Relaxed surfaces of LiAu2Cd (I-4m2)

Miller indices refer to the conventional cell with roughly a = 4.1 Å, c = 8.4 Å. A slab's termination, or an adsorbate's site, needn't be the most stable one. Unless it was free, the lattice is the bulk crystal's, which may come from another functional.

A (112) slab (14 Au, 7 Cd and 7 Li atoms), relaxed in r2SCAN:
28
Lattice="5.0373 0 0 0 5.7553 0 0 0 28.5512" pbc="T T F"
Li 5.031 0.143 7.015
Cd 2.521 4.305 7.08
Au 2.583 1.455 7.244
Au 5.016 2.941 7.267
Cd 0.903 1.414 9.561
Li 3.425 2.884 9.552
Au 0.939 4.323 9.595
Au 3.435 5.725 9.554
Au 4.29 1.424 11.929
Au 1.765 2.839 11.918
Cd 4.291 4.297 11.925
Li 1.783 5.723 11.916
Cd 2.624 1.407 14.276
Li 0.106 2.845 14.276
Au 2.624 4.283 14.276
Au 0.106 5.724 14.276
Au 0.959 1.424 16.622
Au 3.483 2.839 16.633
Cd 0.957 4.297 16.626
Li 3.466 5.723 16.635
Cd 4.346 1.414 18.99
Li 1.824 2.884 18.999
Au 4.31 4.323 18.956
Au 1.813 5.725 18.997
Au 2.665 1.455 21.308
Au 0.233 2.941 21.284
Li 0.218 0.143 21.536
Cd 2.727 4.305 21.471

A (101) slab (8 Au, 4 Cd and 4 Li atoms), relaxed in r2SCAN with the first 6 atoms held:
16
Lattice="4.0696 0 0 -2.0348 4.608 0 0 0 28.0725" pbc="T T F"
Au 2.035 0.058 11.754
Au 0 1.912 12.667
Cd 2.035 3.767 13.58
Li 2.035 1.014 14.493
Au 0 2.869 15.405
Au 0 0.115 16.318
Li 0 0.019 7.318
Au 2.035 1.909 8.214
Au 0 3.734 8.923
Cd 0 0.967 9.949
Li 2.035 2.835 10.873
Cd 2.035 1.941 17.221
Li 0 3.799 18.101
Au 0 1.124 19.086
Au 2.035 2.957 19.951
Cd 2.035 0.123 20.758

A (213) slab (14 Au, 7 Cd and 7 Li atoms), relaxed in r2SCAN with the first 10 atoms held:
28
Lattice="5.0373 0 0 1.6439 8.9502 0 0 0 24.6316" pbc="T T F"
Au 0.875 3.54 10.607
Au 3.393 4.928 10.987
Cd 5.912 6.316 11.367
Li 3.393 7.704 11.746
Au 4.268 0.141 12.126
Au 1.749 1.529 12.506
Cd 4.268 2.917 12.885
Li 1.749 4.305 13.265
Au 4.268 5.693 13.645
Au 1.749 7.08 14.024
Li 4.961 0.055 7.305
Au 2.55 1.488 7.82
Au 4.992 2.788 8.034
Cd 2.486 4.239 8.191
Li 4.979 5.662 8.597
Au 2.485 6.902 9.006
Au 4.996 8.248 9.422
Cd 0.857 0.689 9.893
Li 3.386 2.184 10.255
Cd 4.247 8.465 14.36
Li 5.117 0.921 14.723
Au 2.631 2.42 15.143
Au 5.185 3.796 15.593
Cd 2.65 5.098 16.053
Li 5.176 6.569 16.514
Au 2.612 7.858 16.649
Au 3.538 0.32 16.909
Cd 0.947 1.652 17.286

A (110) slab (20 Au, 10 Cd and 10 Li atoms), relaxed in r2SCAN:
40
Lattice="5.7553 0 0 0 8.2688 0 0 0 28.7682" pbc="T T F"
Li 0 0 7.352
Au 2.878 0 7.617
Cd 4.268 2.262 8.48
Cd 1.487 6.007 8.48
Au 1.328 2.118 8.639
Au 4.428 6.151 8.639
Au 2.878 4.134 10.029
Au 0 0 10.149
Li 0 4.134 10.068
Li 2.878 0 10.166
Cd 1.428 2.09 11.518
Au 4.291 2.101 11.49
Au 1.464 6.168 11.49
Cd 4.328 6.179 11.518
Li 0 0 12.93
Li 2.878 4.134 12.929
Au 2.878 0 12.952
Au 0 4.134 12.957
Au 1.444 2.067 14.384
Cd 4.322 2.067 14.384
Cd 1.434 6.202 14.384
Au 4.311 6.202 14.384
Au 0 0 15.811
Li 2.878 0 15.839
Li 0 4.134 15.838
Au 2.878 4.134 15.817
Cd 1.428 2.044 17.25
Au 4.291 2.034 17.278
Au 1.464 6.235 17.278
Cd 4.328 6.224 17.25
Au 0 4.134 18.619
Li 2.878 4.134 18.602
Li 0 0 18.701
Au 2.878 0 18.739
Au 1.328 2.017 20.129
Au 4.428 6.252 20.129
Cd 4.268 1.873 20.288
Cd 1.487 6.396 20.288
Au 2.878 4.134 21.151
Li 0 4.134 21.417
